Relaxed structures from a DFT study of the reaction Si-O + HCl → Si-Cl + H-O of one molecule with one Si-O bond in amorphous SiO2 with one OH group to six Si (modelled as Si36O75H6)

They can include metastable forms, forms that only their symmetry keeps from distorting, and reference structures, such as a clean host or a free molecule. Many lattices were held, and may come from another functional. Learned potentials proposed many of the starting structures, and made any amorphous part.

A cell of the film with the gas or its products, at a minimum along the reaction's path (1 Cl, 7 H, 75 O and 36 Si atoms), relaxed in r2SCAN+rVV10:
119
Lattice="11.7475 0.0264 -0.0917 0.0264 11.8436 -0.0586 -0.0916 -0.0584 12.0127" pbc="T T T"
Si 2.853 6.471 0.061
Si 5.636 10.482 0.102
O 9.179 10.775 0.249
Si 10.024 7.45 0.359
O 2.006 7.808 0.411
O 2.079 5.145 0.527
O 9.629 5.904 0.519
O 0.563 9.985 0.469
Si 9.559 0.456 0.629
H 6.201 5.088 0.568
O 4.312 6.692 0.749
O 11.177 0.496 0.805
Si 10.063 4.369 0.8
O 4.978 9.313 0.998
O 6.056 11.776 0.973
Si 2.774 1.585 1.105
O 2.019 0.173 1.31
Si 0.605 11.307 1.389
O 11.5 4.373 1.524
O 1.825 2.772 1.62
O 8.967 3.632 1.744
Si 1.356 4.306 1.693
Si 4.803 7.888 1.731
O 10.472 8.096 1.763
O 8.959 0.991 2.038
O 4.149 1.574 1.951
Si 5.643 1.019 2.174
O 6.698 2.241 2.181
O 6.24 7.471 2.372
Si 8.279 2.382 2.534
O 7.52 9.79 2.803
O 3.641 8.038 2.852
O 0.397 10.908 2.939
O 1.805 5.006 3.073
H 7.023 10.577 3.08
Si 10.218 7.823 3.328
Si 7.217 8.314 3.376
O 5.742 0.183 3.573
O 8.636 7.569 3.575
O 11.031 6.493 3.743
O 8.448 2.561 4.143
O 10.802 9.077 4.149
Si 3.293 8.802 4.223
Si 0.363 10.001 4.271
O 4.167 10.143 4.282
O 1.716 9.078 4.364
O 2.289 2.913 4.566
Si 1.955 4.497 4.59
O 7.01 4.617 4.692
Si 4.842 11.525 4.748
O 6.458 8.373 4.8
O 4.982 2.69 4.873
H 5.425 3.554 4.902
O 9.687 4.671 5.017
O 3.56 0.64 5.133
Si 10.951 5.639 5.111
Si 8.343 3.809 5.178
H 6.721 5.396 5.202
O 3.196 5.211 5.328
Si 3.523 2.238 5.369
O 0.552 4.731 5.381
H 3.297 6.179 5.401
O 3.897 7.842 5.424
O 0.21 10.936 5.573
Si 5.453 7.907 5.958
O 5.819 11.307 6.015
O 10.796 6.699 6.316
O 5.935 6.431 6.429
O 8.221 3.467 6.768
O 3.157 2.515 6.931
H 0.284 3.352 6.922
O 5.548 8.95 7.166
Si 0.081 10.778 7.18
Si 6.198 10.43 7.322
O 11.431 2.932 7.442
O 5.121 4.139 7.431
O 7.79 10.26 7.456
O 10.376 10.265 7.535
O 1.188 9.687 7.608
Si 5.766 5.566 7.81
Si 10.212 6.758 7.822
O 0.367 0.347 7.927
O 9.089 7.954 7.893
Si 3.719 3.575 7.997
Si 8.414 4.24 8.192
O 9.646 5.282 8.175
O 2.358 7.433 8.208
Si 9.071 9.566 8.16
O 2.71 4.826 8.255
O 7.173 5.251 8.481
Si 0.118 1.786 8.609
O 5.566 11.115 8.641
O 4.76 6.4 8.749
Si 2.017 8.92 8.736
O 11.437 7.095 8.801
Si 3.146 6.234 8.924
O 3.457 9.613 8.948
O 3.164 0.342 9.293
O 3.957 2.837 9.414
O 8.511 3.142 9.377
O 1.409 2.227 9.481
Si 4.179 10.944 9.464
O 10.652 1.666 9.568
H 11.264 7.198 9.755
O 8.993 9.851 9.756
Si 2.872 1.773 9.973
O 1.252 8.995 10.16
Si 9.539 2.444 10.421
O 2.873 6.279 10.492
O 4.431 10.874 11.049
Si 8.392 9.676 11.243
O 6.8 9.883 11.265
O 8.908 1.333 11.429
O 10.153 3.595 11.377
O 11.219 7.669 11.398
Cl 6.297 4.29 11.55
O 3.012 1.74 11.563
Si 0.795 8.608 11.646
O 8.668 8.164 11.754

A cell of the film with the gas or its products, at a minimum along the reaction's path (1 Cl, 7 H, 75 O and 36 Si atoms), relaxed in r2SCAN+rVV10:
119
Lattice="11.7475 0.0264 -0.0917 0.0264 11.8436 -0.0586 -0.0916 -0.0584 12.0127" pbc="T T T"
Si 2.875 6.51 0.071
Si 5.662 10.514 0.112
O 9.201 10.794 0.262
Si 10.041 7.469 0.365
O 2.02 7.847 0.41
O 2.095 5.191 0.548
O 9.655 5.92 0.516
O 0.572 10.019 0.462
Si 9.575 0.476 0.644
O 4.332 6.748 0.737
O 11.192 0.525 0.824
Si 10.087 4.387 0.809
O 5.009 9.355 1.02
O 6.088 11.813 0.974
Si 2.796 1.614 1.108
O 2.034 0.205 1.303
Si 0.624 11.333 1.392
O 11.521 4.393 1.54
O 1.854 2.807 1.618
O 8.98 3.652 1.743
Si 1.379 4.338 1.705
Si 4.832 7.918 1.735
O 10.496 8.108 1.77
O 4.168 1.591 1.954
O 8.974 1.014 2.052
Si 5.665 1.044 2.183
O 6.717 2.264 2.216
O 6.262 7.514 2.392
Si 8.299 2.407 2.548
O 7.561 9.825 2.838
O 3.662 8.063 2.852
O 0.433 10.923 2.941
O 1.824 5.027 3.093
H 7.046 10.606 3.097
Si 10.242 7.842 3.335
Si 7.244 8.344 3.392
O 5.752 0.196 3.577
O 8.661 7.592 3.586
O 11.053 6.511 3.755
O 8.482 2.589 4.156
Si 3.318 8.813 4.23
O 10.829 9.096 4.151
Si 0.391 10.018 4.274
O 4.193 10.151 4.306
O 1.742 9.093 4.378
O 2.299 2.923 4.573
Si 1.959 4.507 4.606
O 7.004 4.62 4.705
O 6.494 8.394 4.823
Si 4.862 11.54 4.758
O 4.995 2.7 4.887
H 5.445 3.561 4.893
O 9.677 4.719 5.039
O 3.574 0.65 5.144
Si 10.961 5.66 5.124
Si 8.348 3.832 5.192
H 6.721 5.408 5.203
Si 3.534 2.248 5.372
O 0.546 4.723 5.384
O 3.188 5.219 5.368
H 3.311 6.186 5.412
O 3.925 7.844 5.425
O 0.231 10.957 5.573
Si 5.477 7.925 5.968
O 5.843 11.333 6.024
O 10.83 6.718 6.332
O 5.96 6.451 6.449
O 8.225 3.487 6.783
O 3.162 2.528 6.937
H 0.261 3.36 6.904
O 5.56 8.973 7.173
Si 0.101 10.799 7.18
Si 6.217 10.451 7.33
O 5.128 4.159 7.442
O 11.426 2.956 7.454
O 7.808 10.281 7.471
O 10.398 10.286 7.541
O 1.214 9.716 7.609
Si 5.78 5.585 7.825
Si 10.23 6.778 7.833
O 0.383 0.373 7.921
O 9.111 7.977 7.9
Si 3.719 3.599 7.987
Si 8.424 4.258 8.208
O 9.647 5.308 8.178
O 2.368 7.453 8.211
Si 9.093 9.588 8.17
O 2.713 4.841 8.273
O 7.174 5.255 8.514
Si 0.123 1.806 8.609
O 5.58 11.136 8.647
Si 2.032 8.942 8.741
O 4.765 6.413 8.76
O 11.452 7.102 8.819
Si 3.15 6.256 8.934
O 3.477 9.622 8.967
O 3.174 0.351 9.296
O 3.969 2.846 9.41
O 8.538 3.159 9.387
O 1.423 2.249 9.471
Si 4.198 10.956 9.475
O 10.671 1.677 9.581
H 11.276 7.216 9.771
O 9.02 9.871 9.767
Si 2.872 1.776 9.974
O 1.255 9.023 10.157
Si 9.558 2.458 10.434
O 2.874 6.299 10.5
H 5.23 3.458 10.634
O 4.455 10.904 11.059
Si 8.414 9.698 11.254
O 6.823 9.913 11.27
O 8.925 1.349 11.44
O 10.179 3.607 11.389
O 11.232 7.697 11.401
O 3.032 1.768 11.56
Cl 5.916 3.991 11.595
Si 0.806 8.638 11.646
O 8.683 8.186 11.766

A cell of the film after the reaction (1 Cl, 7 H, 75 O and 36 Si atoms), relaxed in r2SCAN+rVV10:
119
Lattice="11.7475 0.0264 -0.0917 0.0264 11.8436 -0.0586 -0.0916 -0.0584 12.0127" pbc="T T T"
Si 10.376 7.728 -0.099
Si 2.608 6.873 -0.034
O 2.022 8.366 0.132
Si 5.511 10.473 0.08
O 9.193 10.592 0.215
O 1.143 10.796 0.203
O 4.104 6.895 0.594
Si 9.373 0.268 0.744
O 1.618 5.867 0.704
O 5.777 0.017 0.923
O 9.046 5.367 0.944
O 10.948 0.529 1.011
Si 9.964 4.026 1.075
O 4.773 9.459 1.084
Si 2.713 1.909 1.186
O 2.15 3.399 1.242
H 8.28 5.455 1.524
O 10.671 7.629 1.469
Si 0.602 11.617 1.48
O 11.453 4.322 1.606
Si 1.268 4.659 1.69
Si 4.638 7.966 1.683
O 1.672 0.895 1.879
O 4.099 1.794 1.996
O 9.171 3.084 2.121
O 8.648 0.546 2.178
Si 5.494 1.025 2.169
O 6.083 7.49 2.236
O 6.652 2.146 2.281
Si 8.191 1.989 2.779
O 0.422 10.655 2.764
O 3.527 8.04 2.858
Si 10.161 7.501 2.996
O 7.362 9.746 2.972
O 8.548 7.457 3.119
O 1.718 5.134 3.156
H 6.776 10.478 3.216
Si 7.122 8.186 3.281
O 5.479 0.126 3.533
O 10.738 6.121 3.592
O 10.769 8.753 3.803
Si 0.234 9.766 4.099
Si 3.197 8.727 4.274
O 8.241 2.153 4.399
O 1.607 8.929 4.419
O 3.976 10.121 4.412
O 2.237 2.92 4.543
Si 1.896 4.514 4.623
O 7.156 4.493 4.789
O 6.495 7.938 4.761
Si 4.693 11.507 4.805
H 5.232 3.616 5.019
O 9.808 4.108 5.041
Si 10.778 5.386 5.026
O 4.905 2.713 5.126
O 11.557 10.74 5.247
O 3.492 0.671 5.338
Si 8.338 3.498 5.318
O 3.198 5.138 5.339
H 6.874 5.243 5.34
O 0.52 4.798 5.445
O 3.88 7.733 5.405
Si 3.397 2.284 5.5
H 3.299 6.102 5.452
Si 5.436 7.702 5.95
O 5.802 11.231 5.951
O 10.273 6.499 6.081
O 5.775 6.239 6.583
O 8.2 3.289 6.929
Si 11.628 10.722 6.864
O 2.872 2.684 7.005
O 5.582 8.845 7.068
O 7.887 10.045 7.145
H 0.369 3.168 7.249
Si 6.301 10.3 7.179
O 1.219 9.858 7.276
O 11.625 0.395 7.467
O 10.41 9.973 7.594
Si 10.124 6.609 7.689
O 4.895 4.047 7.849
Si 5.664 5.456 8.028
O 9.036 7.777 8.029
O 0.025 2.96 8.127
Si 3.315 3.777 8.11
O 2.586 5.236 8.08
Si 9.011 9.404 8.123
O 9.626 5.158 8.222
O 11.601 7.006 8.22
O 2.679 7.882 8.241
Si 8.391 4.118 8.325
O 3.456 10.367 8.401
Si 2.178 9.396 8.466
O 7.114 5.094 8.591
O 5.938 10.99 8.598
Si 0.053 1.461 8.736
Si 3.125 6.508 8.932
O 4.762 6.41 8.986
H 0.039 6.771 9.238
Si 4.499 11.183 9.305
O 4.073 0.895 9.386
O 1.425 1.103 9.518
O 8.542 3.053 9.537
O 3.019 3.213 9.601
O 8.69 9.854 9.648
O 10.608 1.437 9.742
O 1.44 9.585 9.881
Si 2.829 1.676 10.063
O 2.548 6.425 10.424
Si 9.48 2.235 10.582
O 4.448 10.646 10.825
Cl 10.826 5.996 10.907
Si 8.313 9.571 11.195
O 11.209 8.832 11.272
Si 0.977 9.366 11.397
O 8.715 1.151 11.54
O 6.748 9.749 11.479
O 10.1 3.278 11.643
O 8.752 8.052 11.58
O 2.89 1.49 11.654
